Relaxed surfaces of TaMn (Pm-3m)

Miller indices refer to the conventional cell with roughly a = 3.0 Å. A slab's termination, or an adsorbate's site, needn't be the most stable one. Unless it was free, the lattice is the bulk crystal's, which may come from another functional.

A (110) slab (7 Mn and 7 Ta atoms), relaxed in PBEsol:
14
Lattice="3.0257 0 0 0 4.279 0 0 0 27.737" pbc="T T F"
Ta 0 2.14 7.459
Mn 1.513 0 7.609
Ta 0 0 9.578
Mn 1.513 2.14 9.585
Mn 1.513 0 11.739
Ta 0 2.14 11.73
Ta 0 0 13.869
Mn 1.513 2.14 13.869
Mn 1.513 0 15.998
Ta 0 2.14 16.007
Ta 0 0 18.159
Mn 1.513 2.14 18.152
Mn 1.513 0 20.128
Ta 0 2.14 20.278

A (211) slab (13 Mn and 13 Ta atoms), relaxed in PBEsol:
26
Lattice="4.279 0 0 0 5.2407 0 0 0 29.7229" pbc="T T F"
Ta 0 1.687 7.58
Mn 0 4.406 7.676
Ta 2.14 5.21 8.621
Mn 2.14 2.539 8.71
Mn 0 0.907 9.909
Ta 0 3.518 9.91
Ta 2.14 1.745 11.146
Mn 2.14 4.38 11.151
Ta 0 0.004 12.401
Mn 0 2.623 12.402
Mn 2.14 0.87 13.628
Ta 2.14 3.49 13.624
Ta 0 1.747 14.861
Mn 0 4.367 14.861
Ta 2.14 0.004 16.099
Mn 2.14 2.624 16.095
Mn 0 0.871 17.321
Ta 0 3.49 17.322
Ta 2.14 1.748 18.577
Mn 2.14 4.354 18.572
Mn 0 2.587 19.814
Ta 0 5.217 19.813
Mn 2.14 0.955 21.013
Ta 2.14 3.524 21.101
Mn 0 4.328 22.047
Ta 0 1.807 22.143

A (111) slab (9 Mn and 9 Ta atoms), relaxed in PBEsol with the first 8 atoms held:
18
Lattice="4.279 0 0 2.1395 3.7057 0 0 0 29.7486" pbc="T T F"
Mn 4.279 2.47 11.817
Ta 0 0 12.691
Mn 2.14 1.235 13.564
Ta 4.279 2.47 14.438
Mn 0 0 15.311
Ta 2.14 1.235 16.184
Mn 4.279 2.47 17.058
Ta 0 0 17.931
Ta 0 0 7.621
Mn 2.14 1.235 8.427
Ta 4.279 2.47 9.135
Mn 0 0 10.037
Ta 2.14 1.235 10.933
Mn 2.14 1.235 18.822
Ta 4.279 2.47 19.694
Mn 0 0 20.59
Ta 2.14 1.235 21.381
Mn 4.279 2.47 22.013

A (210) slab (12 Mn and 12 Ta atoms), relaxed in PBEsol with the first 10 atoms held:
24
Lattice="3.0257 0 0 0 6.7657 0 0 0 30.4611" pbc="T T F"
Mn 1.513 0.677 12.186
Ta 0 2.706 12.863
Mn 1.513 4.736 13.539
Ta 0 0 14.216
Mn 1.513 2.03 14.892
Ta 0 4.059 15.569
Mn 1.513 6.089 16.245
Ta 0 1.353 16.922
Mn 1.513 3.383 17.599
Ta 0 5.413 18.275
Ta 0 0.129 7.585
Mn 1.513 1.935 8.273
Ta 0 3.994 8.721
Mn 1.513 6.059 9.436
Ta 0 1.361 10.193
Mn 1.513 3.407 10.805
Ta 0 5.4 11.487
Mn 1.513 0.659 18.929
Ta 0 2.697 19.64
Mn 1.513 4.728 20.274
Ta 0 0.005 21.035
Mn 1.513 2.111 21.552
Ta 0 4.021 22.324
Mn 1.513 5.887 22.758
